Relaxed surfaces of ZnSc11N12 (Cmmm)

Miller indices refer to the conventional cell with roughly a = 6.3 Å, b = 8.9 Å, c = 9.5 Å. A slab's termination, or an adsorbate's site, needn't be the most stable one. Unless it was free, the lattice is the bulk crystal's, which may come from another functional.

A (203) slab (48 N, 44 Sc and 4 Zn atoms), relaxed in RPBE:
96
Lattice="9.0827 0 0 4.5414 13.6169 0 0 0 21.824" pbc="T T F"
N 4.541 13.614 7.437
N 4.541 4.596 7.549
N 9.083 4.552 7.546
N 4.541 9.064 7.517
N 9.083 9.078 7.517
N 6.8 11.35 7.547
N 11.365 11.35 7.547
Sc 9.083 11.363 7.547
N 9.083 13.569 7.522
Sc 2.298 0.04 7.566
Sc 6.785 0.04 7.566
Sc 9.083 2.237 7.607
N 2.196 2.261 7.582
N 6.887 2.261 7.582
Sc 2.306 4.486 7.564
Sc 6.777 4.486 7.564
Sc 4.541 6.804 7.563
N 6.815 6.815 7.55
Sc 9.083 6.785 7.565
N 11.35 6.815 7.55
Sc 6.815 9.087 7.556
Sc 11.351 9.087 7.556
Sc 4.541 11.405 7.576
Zn 4.541 2.221 7.712
N 4.541 6.804 9.747
N 6.828 9.083 9.74
N 11.337 9.083 9.74
N 4.541 11.312 9.733
N 9.083 11.34 9.675
Zn 4.541 13.602 9.688
N 2.346 0.003 9.76
N 6.736 0.003 9.76
Sc 2.276 2.24 9.796
Sc 6.807 2.24 9.796
N 9.083 2.325 9.788
N 2.284 4.532 9.756
Sc 4.541 4.505 9.782
N 6.799 4.532 9.756
Sc 9.083 4.527 9.775
Sc 2.271 6.807 9.764
Sc 6.812 6.807 9.764
N 9.083 6.799 9.752
Sc 4.541 9.096 9.761
Sc 9.083 9.121 9.791
Sc 6.821 11.378 9.776
Sc 11.344 11.378 9.776
Sc 9.083 13.6 9.807
N 4.541 2.277 9.886
N 4.541 9.071 11.938
Sc 9.083 2.226 12.033
Sc 4.541 6.842 12.042
Sc 9.083 6.821 12.049
N 9.083 9.023 12.036
Sc 6.807 9.108 12.028
Sc 11.358 9.108 12.028
Sc 4.541 11.365 12.017
Sc 6.803 13.587 12.048
Sc 11.362 13.587 12.048
N 4.541 0.036 12.091
N 9.083 0.008 12.149
N 2.254 2.265 12.084
Sc 4.541 2.252 12.063
N 6.828 2.265 12.084
Sc 2.271 4.541 12.06
N 4.541 4.544 12.077
Sc 6.812 4.541 12.06
N 9.083 4.549 12.072
N 2.284 6.816 12.068
N 6.799 6.816 12.068
N 6.736 11.345 12.064
N 11.429 11.345 12.064
Zn 9.083 11.363 12.136
Zn 4.541 9.127 14.112
N 6.887 9.086 14.242
Sc 9.083 9.111 14.217
N 11.279 9.086 14.242
Sc 9.083 13.559 14.249
Sc 2.268 2.261 14.268
N 4.541 2.284 14.307
Sc 6.815 2.261 14.268
N 9.083 2.27 14.307
N 2.267 4.533 14.274
Sc 4.541 4.544 14.261
N 6.815 4.533 14.274
Sc 9.083 4.562 14.259
N 4.541 6.752 14.275
N 9.083 6.796 14.278
Sc 2.306 6.862 14.26
Sc 6.777 6.862 14.26
Sc 6.785 11.308 14.258
Sc 11.381 11.308 14.258
N 4.541 11.395 14.302
Sc 4.541 13.601 14.277
N 6.824 13.615 14.277
N 11.342 13.615 14.277
N 9.083 11.351 14.387

A (203) slab with H added as an adsorbate (1 H, 48 N, 44 Sc and 4 Zn atoms), relaxed in RPBE with the first 48 atoms held:
97
Lattice="9.0827 0 0 4.5414 13.6169 0 0 0 21.824" pbc="T T F"
N 4.541 13.614 6.187
Sc 2.298 0.04 6.316
Sc 6.785 0.04 6.316
N 2.196 2.261 6.332
N 6.887 2.261 6.332
Sc 2.306 4.486 6.314
Sc 6.777 4.486 6.314
N 4.541 4.596 6.299
N 9.083 4.552 6.296
Sc 4.541 6.804 6.313
N 6.815 6.815 6.3
Sc 9.083 6.785 6.315
N 11.35 6.815 6.3
N 4.541 9.064 6.267
Sc 6.815 9.087 6.306
N 9.083 9.078 6.267
Sc 11.351 9.087 6.306
N 6.8 11.35 6.297
N 11.365 11.35 6.297
Sc 4.541 11.405 6.326
Sc 9.083 11.363 6.297
N 9.083 13.569 6.272
Sc 9.083 2.237 6.357
Zn 4.541 2.221 6.462
N 9.083 11.34 8.425
Zn 4.541 13.602 8.438
N 2.346 0.003 8.51
N 6.736 0.003 8.51
Sc 2.276 2.24 8.546
Sc 6.807 2.24 8.546
N 9.083 2.325 8.538
N 2.284 4.532 8.506
Sc 4.541 4.505 8.532
N 6.799 4.532 8.506
Sc 9.083 4.527 8.525
Sc 2.271 6.807 8.514
N 4.541 6.804 8.497
Sc 6.812 6.807 8.514
N 9.083 6.799 8.502
Sc 4.541 9.096 8.511
N 6.828 9.083 8.49
Sc 9.083 9.121 8.541
N 11.337 9.083 8.49
N 4.541 11.312 8.483
Sc 6.821 11.378 8.526
Sc 11.344 11.378 8.526
N 4.541 2.277 8.636
Sc 9.083 13.6 8.557
N 4.542 9.078 10.691
Sc 4.542 11.353 10.743
N 4.541 0.041 10.836
Sc 9.083 2.239 10.776
N 2.252 2.269 10.829
Sc 4.541 2.258 10.806
N 6.831 2.269 10.829
Sc 2.269 4.541 10.804
N 4.542 4.548 10.819
Sc 6.815 4.541 10.804
N 9.083 4.544 10.817
N 2.283 6.813 10.811
Sc 4.542 6.82 10.773
N 6.801 6.813 10.811
Sc 9.083 6.819 10.79
N 9.083 9.025 10.782
Sc 6.81 9.103 10.79
Sc 11.356 9.103 10.79
N 6.721 11.351 10.829
N 11.445 11.351 10.828
Sc 6.802 13.599 10.802
Sc 11.364 13.6 10.801
Zn 9.082 11.367 10.855
N 4.541 13.606 10.936
Zn 4.541 8.899 12.816
N 2.295 0.019 13.023
N 6.787 0.019 13.023
Sc 9.083 0.065 13.036
Sc 2.277 2.279 13.015
Sc 6.806 2.279 13.015
N 2.267 4.543 13.018
N 6.816 4.543 13.018
Sc 4.542 4.554 13.003
Sc 9.083 4.558 13.005
Sc 2.288 6.848 13.005
N 4.542 6.75 13.015
Sc 6.796 6.848 13.005
N 9.083 6.796 13.022
N 6.886 9.088 12.99
Sc 9.083 9.082 12.966
N 11.282 9.089 12.99
Sc 6.886 11.328 12.984
Sc 11.28 11.329 12.983
Sc 9.083 13.608 12.992
N 4.541 2.293 13.052
N 9.083 2.286 13.063
N 9.083 11.359 13.138
N 4.541 11.436 13.238
H 4.534 11.057 14.201

A (203) slab with Cl added as an adsorbate (1 Cl, 48 N, 44 Sc and 4 Zn atoms), relaxed in RPBE with the first 48 atoms held:
97
Lattice="9.0827 0 0 4.5414 13.6169 0 0 0 21.824" pbc="T T F"
N 4.541 13.614 6.187
Sc 2.298 0.04 6.316
Sc 6.785 0.04 6.316
N 2.196 2.261 6.332
N 6.887 2.261 6.332
Sc 2.306 4.486 6.314
Sc 6.777 4.486 6.314
N 4.541 4.596 6.299
N 9.083 4.552 6.296
Sc 4.541 6.804 6.313
N 6.815 6.815 6.3
Sc 9.083 6.785 6.315
N 11.35 6.815 6.3
N 4.541 9.064 6.267
Sc 6.815 9.087 6.306
N 9.083 9.078 6.267
Sc 11.351 9.087 6.306
N 6.8 11.35 6.297
N 11.365 11.35 6.297
Sc 4.541 11.405 6.326
Sc 9.083 11.363 6.297
N 9.083 13.569 6.272
Sc 9.083 2.237 6.357
Zn 4.541 2.221 6.462
N 9.083 11.34 8.425
Zn 4.541 13.602 8.438
N 2.346 0.003 8.51
N 6.736 0.003 8.51
Sc 2.276 2.24 8.546
Sc 6.807 2.24 8.546
N 9.083 2.325 8.538
N 2.284 4.532 8.506
Sc 4.541 4.505 8.532
N 6.799 4.532 8.506
Sc 9.083 4.527 8.525
Sc 2.271 6.807 8.514
N 4.541 6.804 8.497
Sc 6.812 6.807 8.514
N 9.083 6.799 8.502
Sc 4.541 9.096 8.511
N 6.828 9.083 8.49
Sc 9.083 9.121 8.541
N 11.337 9.083 8.49
N 4.541 11.312 8.483
Sc 6.821 11.378 8.526
Sc 11.344 11.378 8.526
N 4.541 2.277 8.636
Sc 9.083 13.6 8.557
Zn 9.085 11.353 10.583
N 4.541 9.075 10.686
Sc 9.083 2.228 10.777
N 2.257 2.264 10.831
Sc 4.541 2.262 10.808
N 6.826 2.264 10.832
Sc 2.271 4.541 10.808
N 4.541 4.536 10.825
Sc 6.812 4.541 10.808
N 9.083 4.559 10.819
N 2.282 6.817 10.814
Sc 4.541 6.838 10.787
N 6.8 6.817 10.814
Sc 9.083 6.813 10.792
Sc 6.803 9.106 10.798
N 9.082 9.069 10.808
Sc 11.362 9.106 10.798
N 6.757 11.344 10.841
N 11.405 11.344 10.843
Sc 4.541 11.367 10.758
Sc 6.802 13.588 10.818
Sc 11.363 13.588 10.818
N 9.082 0.007 10.898
N 9.082 13.602 10.872
Zn 4.542 9.063 12.861
N 2.275 0.009 13.029
Sc 4.54 0.028 13.019
N 6.807 0.009 13.03
Sc 9.082 0.012 13.026
Sc 2.258 2.272 13.017
Sc 6.824 2.272 13.017
N 2.267 4.538 13.02
Sc 4.541 4.546 13.008
N 6.815 4.539 13.02
Sc 9.083 4.562 13.005
N 4.541 6.749 13.016
N 9.082 6.811 13.021
Sc 2.313 6.851 13.009
Sc 6.769 6.851 13.009
Sc 9.081 9.034 12.984
N 6.883 9.082 12.991
N 11.281 9.082 12.992
Sc 6.706 11.298 13.031
Sc 11.459 11.297 13.033
N 4.542 11.401 13.049
N 4.541 2.268 13.053
N 9.083 2.284 13.05
N 9.082 11.358 13.385
Cl 9.063 11.324 15.23

A (203) slab with Cl added as an adsorbate (1 Cl, 48 N, 44 Sc and 4 Zn atoms), relaxed in RPBE with the first 48 atoms held:
97
Lattice="9.0827 0 0 4.5414 13.6169 0 0 0 21.824" pbc="T T F"
N 4.541 13.614 6.187
Sc 2.298 0.04 6.316
Sc 6.785 0.04 6.316
N 2.196 2.261 6.332
N 6.887 2.261 6.332
Sc 2.306 4.486 6.314
Sc 6.777 4.486 6.314
N 4.541 4.596 6.299
N 9.083 4.552 6.296
Sc 4.541 6.804 6.313
N 6.815 6.815 6.3
Sc 9.083 6.785 6.315
N 11.35 6.815 6.3
N 4.541 9.064 6.267
Sc 6.815 9.087 6.306
N 9.083 9.078 6.267
Sc 11.351 9.087 6.306
N 6.8 11.35 6.297
N 11.365 11.35 6.297
Sc 4.541 11.405 6.326
Sc 9.083 11.363 6.297
N 9.083 13.569 6.272
Sc 9.083 2.237 6.357
Zn 4.541 2.221 6.462
N 9.083 11.34 8.425
Zn 4.541 13.602 8.438
N 2.346 0.003 8.51
N 6.736 0.003 8.51
Sc 2.276 2.24 8.546
Sc 6.807 2.24 8.546
N 9.083 2.325 8.538
N 2.284 4.532 8.506
Sc 4.541 4.505 8.532
N 6.799 4.532 8.506
Sc 9.083 4.527 8.525
Sc 2.271 6.807 8.514
N 4.541 6.804 8.497
Sc 6.812 6.807 8.514
N 9.083 6.799 8.502
Sc 4.541 9.096 8.511
N 6.828 9.083 8.49
Sc 9.083 9.121 8.541
N 11.337 9.083 8.49
N 4.541 11.312 8.483
Sc 6.821 11.378 8.526
Sc 11.344 11.378 8.526
N 4.541 2.277 8.636
Sc 9.083 13.6 8.557
N 4.542 9.07 10.685
N 4.541 0.037 10.84
N 2.254 2.267 10.838
Sc 4.542 2.266 10.818
N 6.829 2.267 10.839
Sc 9.083 2.264 10.808
Sc 2.24 4.543 10.834
N 4.541 4.548 10.821
Sc 6.842 4.543 10.834
N 9.083 4.551 10.776
N 2.283 6.818 10.821
Sc 4.542 6.831 10.793
N 6.8 6.818 10.821
Sc 9.083 6.788 10.822
N 9.083 9.03 10.786
Sc 6.81 9.101 10.779
Sc 11.356 9.102 10.78
N 6.736 11.345 10.812
N 11.429 11.345 10.812
Sc 4.542 11.366 10.769
Sc 6.799 13.596 10.8
Sc 11.367 13.596 10.801
N 9.083 0.004 10.89
Zn 9.082 11.362 10.891
Zn 4.542 9.109 12.862
Sc 0 0.002 13.03
N 9.082 2.23 13.026
Sc 2.266 2.274 13.041
N 4.541 2.275 13.049
Sc 6.818 2.276 13.042
N 2.295 4.535 13.008
N 6.786 4.534 13.006
Sc 4.54 4.551 13.016
N 4.541 6.768 13.017
N 9.082 6.835 13.007
Sc 2.31 6.864 13.033
Sc 6.773 6.862 13.033
N 6.88 9.089 12.991
Sc 9.081 9.096 12.972
N 11.285 9.089 12.991
Sc 6.781 11.309 13.011
Sc 11.384 11.308 13.011
N 4.542 11.393 13.042
N 6.826 13.612 13.022
Sc 9.083 13.568 13.001
N 11.339 13.612 13.022
N 9.082 11.355 13.127
Sc 9.083 4.585 13.298
Cl 9.065 4.541 15.75

A (010) slab (24 N, 22 Sc and 2 Zn atoms), relaxed in RPBE with the first 24 atoms held:
48
Lattice="6.4186 0 0 0 9.6293 0 0 0 21.7864" pbc="T T F"
N 3.209 0 6.206
N 0 0 6.344
N 0 3.219 6.309
N 3.209 3.204 6.33
Sc 1.6 4.815 6.348
Sc 4.819 4.815 6.348
N 0 6.41 6.309
N 3.209 6.425 6.33
Sc 1.62 1.588 6.364
Sc 4.799 1.588 6.364
Sc 1.62 8.042 6.364
Sc 4.799 8.042 6.364
Sc 0 0 8.545
Zn 3.209 0 8.545
N 1.573 1.655 8.545
N 4.846 1.655 8.545
Sc 0 3.202 8.545
Sc 3.209 3.173 8.545
N 1.602 4.815 8.545
N 4.817 4.815 8.545
Sc 0 6.428 8.545
Sc 3.209 6.457 8.545
N 1.573 7.975 8.545
N 4.846 7.975 8.545
N 0 0 10.725
Sc 1.608 1.576 10.818
Sc 4.811 1.576 10.818
N 3.209 3.206 10.831
Sc 1.602 4.815 10.825
Sc 4.817 4.815 10.825
N 3.209 6.423 10.831
Sc 1.608 8.053 10.818
Sc 4.811 8.053 10.818
N 3.209 0 10.946
N 0 3.202 10.863
N 0 6.427 10.863
Zn 0 0 12.923
Sc 0 3.155 13.047
Sc 3.209 3.206 13.035
Sc 3.209 6.424 13.035
Sc 0 6.474 13.047
Sc 3.209 0 13.078
N 1.64 1.656 13.061
N 4.778 1.656 13.061
N 1.613 4.815 13.055
N 4.806 4.815 13.055
N 1.64 7.973 13.061
N 4.778 7.973 13.061

A (010) slab with H added as an adsorbate (1 H, 24 N, 22 Sc and 2 Zn atoms), relaxed in RPBE with the first 24 atoms held:
49
Lattice="6.4186 0 0 0 9.6293 0 0 0 21.7864" pbc="T T F"
Sc 3.209 0 6.233
N 1.644 1.659 6.239
N 4.774 1.659 6.239
N 1.609 4.815 6.243
N 4.81 4.815 6.243
N 1.644 7.97 6.239
N 4.774 7.97 6.239
Sc 0 3.161 6.254
Sc 3.209 3.206 6.264
Sc 3.209 6.424 6.264
Sc 0 6.468 6.254
Zn 0 0 6.372
N 3.209 0 8.396
N 0 0 8.545
Sc 1.605 1.58 8.471
Sc 4.814 1.58 8.471
N 0 3.21 8.459
N 3.209 3.21 8.482
Sc 1.605 4.815 8.471
Sc 4.814 4.815 8.471
N 0 6.419 8.459
N 3.209 6.419 8.482
Sc 1.605 8.049 8.471
Sc 4.814 8.049 8.471
Zn 3.209 -0.001 10.533
Sc 0 3.211 10.737
Sc 3.209 3.178 10.749
Sc 0 6.418 10.737
Sc 3.209 6.451 10.749
Sc 0 0 10.763
N 1.596 1.624 10.799
N 4.823 1.624 10.799
N 1.594 4.815 10.767
N 4.824 4.815 10.767
N 1.596 8.006 10.798
N 4.823 8.006 10.798
Sc 1.583 1.629 12.946
Sc 4.836 1.629 12.946
Sc 1.612 4.815 12.946
Sc 4.807 4.815 12.946
Sc 1.583 8 12.946
Sc 4.836 8 12.946
N 0 0 12.963
N 0 3.2 12.997
N 3.209 3.213 12.967
N 0 6.43 12.996
N 3.209 6.417 12.968
N 3.209 0.001 13.491
H 3.209 0 14.531

A (010) slab with H added as an adsorbate (1 H, 24 N, 22 Sc and 2 Zn atoms), relaxed in RPBE with the first 24 atoms held:
49
Lattice="6.4186 0 0 0 9.6293 0 0 0 21.7864" pbc="T T F"
N 3.209 0 6.206
N 0 0 6.344
N 0 3.219 6.309
N 3.209 3.204 6.33
Sc 1.6 4.815 6.348
Sc 4.819 4.815 6.348
N 0 6.41 6.309
N 3.209 6.425 6.33
Sc 1.62 1.588 6.364
Sc 4.799 1.588 6.364
Sc 1.62 8.042 6.364
Sc 4.799 8.042 6.364
Sc 0 0 8.545
Zn 3.209 0 8.545
N 1.573 1.655 8.545
N 4.846 1.655 8.545
Sc 0 3.202 8.545
Sc 3.209 3.173 8.545
N 1.602 4.815 8.545
N 4.817 4.815 8.545
Sc 0 6.428 8.545
Sc 3.209 6.457 8.545
N 1.573 7.975 8.545
N 4.846 7.975 8.545
N 6.408 9.624 10.727
Sc 1.613 1.591 10.784
Sc 4.809 1.573 10.818
N 3.204 3.204 10.822
Sc 1.601 4.796 10.803
Sc 4.812 4.81 10.82
Sc 1.601 8.046 10.831
Sc 4.814 8.058 10.789
N 0.005 3.199 10.854
N 3.222 6.435 10.85
N 6.403 6.431 10.872
N 3.212 9.615 10.957
Zn 0.105 0.165 12.869
Sc 3.219 3.194 13.023
Sc 6.407 3.163 13.034
N 1.595 4.815 13.049
N 4.808 4.8 13.044
Sc 0.036 6.391 13.022
Sc 3.158 6.373 13.03
Sc 3.13 0.037 13.062
N 4.78 1.64 13.061
N 1.646 1.657 13.05
N 1.625 7.962 13.059
N 4.751 7.955 13.219
H 5.031 8.231 14.176

A (010) slab (24 N, 22 Sc and 2 Zn atoms), relaxed in RPBE with the first 24 atoms held:
48
Lattice="6.4186 0 0 0 9.6293 0 0 0 21.7864" pbc="T T F"
Sc 3.209 0 6.233
N 1.644 1.659 6.239
N 4.774 1.659 6.239
N 1.609 4.815 6.243
N 4.81 4.815 6.243
N 1.644 7.97 6.239
N 4.774 7.97 6.239
Sc 0 3.161 6.254
Sc 3.209 3.206 6.264
Sc 3.209 6.424 6.264
Sc 0 6.468 6.254
Zn 0 0 6.372
N 3.209 0 8.396
N 0 0 8.545
Sc 1.605 1.58 8.471
Sc 4.814 1.58 8.471
N 0 3.21 8.459
N 3.209 3.21 8.482
Sc 1.605 4.815 8.471
Sc 4.814 4.815 8.471
N 0 6.419 8.459
N 3.209 6.419 8.482
Sc 1.605 8.049 8.471
Sc 4.814 8.049 8.471
Sc 0 0 10.74
Sc 0 3.205 10.746
Sc 3.209 3.178 10.738
Sc 0 6.424 10.745
Sc 3.209 6.451 10.738
Zn 3.209 -0.001 10.817
N 1.573 1.65 10.77
N 4.846 1.65 10.77
N 1.604 4.815 10.761
N 4.815 4.815 10.761
N 1.573 7.98 10.77
N 4.846 7.98 10.77
Sc 1.616 1.592 12.938
Sc 4.803 1.592 12.938
Sc 1.603 4.815 12.95
Sc 4.815 4.815 12.95
Sc 1.616 8.038 12.937
Sc 4.803 8.038 12.937
N 0 0 12.961
N 0 3.221 12.987
N 3.209 3.21 12.97
N 0 6.409 12.987
N 3.209 6.42 12.97
N 3.209 0.001 13.099

A (010) slab with Cl added as an adsorbate (1 Cl, 24 N, 22 Sc and 2 Zn atoms), relaxed in RPBE with the first 24 atoms held:
49
Lattice="6.4186 0 0 0 9.6293 0 0 0 21.7864" pbc="T T F"
Sc 3.209 0 6.233
N 1.644 1.659 6.239
N 4.774 1.659 6.239
N 1.609 4.815 6.243
N 4.81 4.815 6.243
N 1.644 7.97 6.239
N 4.774 7.97 6.239
Sc 0 3.161 6.254
Sc 3.209 3.206 6.264
Sc 3.209 6.424 6.264
Sc 0 6.468 6.254
Zn 0 0 6.372
N 3.209 0 8.396
N 0 0 8.545
Sc 1.605 1.58 8.471
Sc 4.814 1.58 8.471
N 0 3.21 8.459
N 3.209 3.21 8.482
Sc 1.605 4.815 8.471
Sc 4.814 4.815 8.471
N 0 6.419 8.459
N 3.209 6.419 8.482
Sc 1.605 8.049 8.471
Sc 4.814 8.049 8.471
Sc 6.418 0 10.748
N 1.604 4.815 10.71
Zn 3.216 0 10.815
N 4.847 1.643 10.762
N 1.573 1.651 10.773
Sc 0.015 3.228 10.769
Sc 3.193 3.202 10.758
N 4.813 4.815 10.771
Sc 0.015 6.401 10.769
Sc 3.193 6.428 10.758
N 1.573 7.979 10.773
N 4.847 7.986 10.762
Sc 4.805 1.606 12.943
N 3.229 3.178 12.935
N 3.229 6.451 12.935
Sc 4.805 8.024 12.943
N 0.009 0 12.951
Sc 1.619 1.596 12.958
N 6.393 3.204 12.963
Sc 4.807 4.815 12.995
N 6.393 6.426 12.963
Sc 1.619 8.034 12.958
N 3.2 0 13.075
Sc 1.595 4.815 13.244
Cl 1.726 4.815 15.665

A (010) slab with Cl added as an adsorbate (1 Cl, 24 N, 22 Sc and 2 Zn atoms), relaxed in RPBE with the first 24 atoms held:
49
Lattice="6.4186 0 0 0 9.6293 0 0 0 21.7864" pbc="T T F"
N 3.209 0 6.206
N 0 0 6.344
N 0 3.219 6.309
N 3.209 3.204 6.33
Sc 1.6 4.815 6.348
Sc 4.819 4.815 6.348
N 0 6.41 6.309
N 3.209 6.425 6.33
Sc 1.62 1.588 6.364
Sc 4.799 1.588 6.364
Sc 1.62 8.042 6.364
Sc 4.799 8.042 6.364
Sc 0 0 8.545
Zn 3.209 0 8.545
N 1.573 1.655 8.545
N 4.846 1.655 8.545
Sc 0 3.202 8.545
Sc 3.209 3.173 8.545
N 1.602 4.815 8.545
N 4.817 4.815 8.545
Sc 0 6.428 8.545
Sc 3.209 6.457 8.545
N 1.573 7.975 8.545
N 4.846 7.975 8.545
N 0.021 0.01 10.735
Sc 1.615 1.584 10.737
Sc 4.816 1.583 10.846
N 3.188 3.193 10.838
Sc 1.602 4.809 10.826
Sc 4.813 4.83 10.804
N 3.22 6.423 10.823
Sc 4.815 8.04 10.793
Sc 1.619 8.057 10.822
N 0.015 3.187 10.874
N 6.411 6.427 10.853
N 3.203 0.015 10.968
Zn 6.387 9.456 12.902
N 4.743 1.685 13.047
Sc 3.253 3.263 13.048
N 1.596 4.813 13.035
N 4.806 4.794 13.044
Sc 3.2 6.429 13.022
Sc 0.02 6.46 13.033
Sc 6.352 3.23 13.052
N 1.649 7.955 13.052
N 4.787 7.972 13.056
Sc 3.314 9.577 13.087
N 1.572 1.554 13.221
Cl 1.706 1.926 15.003

A (010) slab with Cl added as an adsorbate (1 Cl, 24 N, 22 Sc and 2 Zn atoms), relaxed in RPBE with the first 24 atoms held:
49
Lattice="6.4186 0 0 0 9.6293 0 0 0 21.7864" pbc="T T F"
Sc 3.209 0 6.233
N 1.644 1.659 6.239
N 4.774 1.659 6.239
N 1.609 4.815 6.243
N 4.81 4.815 6.243
N 1.644 7.97 6.239
N 4.774 7.97 6.239
Sc 0 3.161 6.254
Sc 3.209 3.206 6.264
Sc 3.209 6.424 6.264
Sc 0 6.468 6.254
Zn 0 0 6.372
N 3.209 0 8.396
N 0 0 8.545
Sc 1.605 1.58 8.471
Sc 4.814 1.58 8.471
N 0 3.21 8.459
N 3.209 3.21 8.482
Sc 1.605 4.815 8.471
Sc 4.814 4.815 8.471
N 0 6.419 8.459
N 3.209 6.419 8.482
Sc 1.605 8.049 8.471
Sc 4.814 8.049 8.471
Sc 0 0 10.741
Sc 3.209 3.202 10.747
Sc 3.209 6.427 10.747
Zn 3.208 0 10.799
N 1.564 1.648 10.759
N 4.856 1.649 10.758
Sc 0 3.233 10.781
N 1.605 4.815 10.76
N 4.813 4.815 10.763
Sc 0 6.397 10.781
N 1.564 7.981 10.759
N 4.856 7.981 10.758
N 0.001 0 12.943
Sc 1.624 1.59 12.936
Sc 4.795 1.59 12.935
N 3.212 3.114 12.874
N 3.212 6.515 12.874
Sc 1.624 8.04 12.936
Sc 4.795 8.039 12.935
N -0.001 3.239 13.011
N -0.001 6.39 13.011
N 3.209 0 13.062
Sc 1.622 4.815 13.136
Sc 4.79 4.815 13.128
Cl 3.171 4.815 15.373
